Relaxed crystal structures

InTaO4 (I41md), relaxed in r2SCAN:
{"group": "I4_1md", "cell": {"a": 6.779, "c": 6.429}, "sites": [["In", "4a", 0, 0, 0], ["Ta", "4a", 0, 0, 0.5087], ["O", "8b", 0, 0.3059, 0.9757], ["O", "8b", 0, 0.3011, 0.5183]]}

InSnTaO6 (P42nm), relaxed in r2SCAN:
{"group": "P4_2nm", "cell": {"a": 4.799, "c": 9.562}, "sites": [["In", "2a", 0, 0, 0], ["Ta", "2a", 0, 0, 0.3325], ["Sn", "2a", 0, 0, 0.6689], ["O", "4c", 0.3144, 0.3144, 0.9966], ["O", "4c", 0.2941, 0.2941, 0.3275], ["O", "4c", 0.3021, 0.3021, 0.6814]]}

InGeTaO6 (P42nm), relaxed in r2SCAN:
{"group": "P4_2nm", "cell": {"a": 4.682, "c": 9.211}, "sites": [["In", "2a", 0, 0, 0], ["Ta", "2a", 0, 0, 0.3306], ["Ge", "2a", 0, 0, 0.6688], ["O", "4c", 0.3205, 0.3205, 0.0079], ["O", "4c", 0.3008, 0.3008, 0.317], ["O", "4c", 0.287, 0.287, 0.6831]]}

PtInTaO6 (P42nm), relaxed in r2SCAN:
{"group": "P4_2nm", "cell": {"a": 4.728, "c": 9.522}, "sites": [["In", "2a", 0, 0, 0], ["Ta", "2a", 0, 0, 0.3296], ["Pt", "2a", 0, 0, 0.6673], ["O", "4c", 0.3182, 0.3182, -0.0028], ["O", "4c", 0.3003, 0.3003, 0.3251], ["O", "4c", 0.2978, 0.2978, 0.6799]]}

InSnTaO6 (P312), relaxed in r2SCAN:
{"group": "P312", "cell": {"a": 5.246, "c": 4.467}, "sites": [["Ta", "1a", 0, 0, 0], ["In", "1d", "1/3", "2/3", 0.5], ["Sn", "1f", "2/3", "1/3", 0.5], ["O", "6l", 0.3243, 0.0132, 0.2487]]}

InHfTaO6 (P42nm), relaxed in r2SCAN:
{"group": "P4_2nm", "cell": {"a": 4.828, "c": 9.565}, "sites": [["In", "2a", 0, 0, 0], ["Ta", "2a", 0, 0, 0.334], ["Hf", "2a", 0, 0, 0.6682], ["O", "4c", 0.3132, 0.3132, 0.9939], ["O", "4c", 0.2919, 0.2919, 0.3275], ["O", "4c", 0.3036, 0.3036, 0.6799]]}

InSnTaO6 (P321), relaxed in r2SCAN:
{"group": "P321", "cell": {"a": 8.932, "c": 4.755}, "sites": [["Ta", "1a", 0, 0, 0], ["Ta", "2d", "1/3", "2/3", 0.5031], ["In", "3e", 0.3678, 0, 0], ["Sn", "3f", 0.7006, 0, 0.5], ["O", "6g", 0.1167, 0.9047, 0.7679], ["O", "6g", 0.4122, 0.5328, 0.7292], ["O", "6g", 0.2261, 0.7761, 0.2755]]}
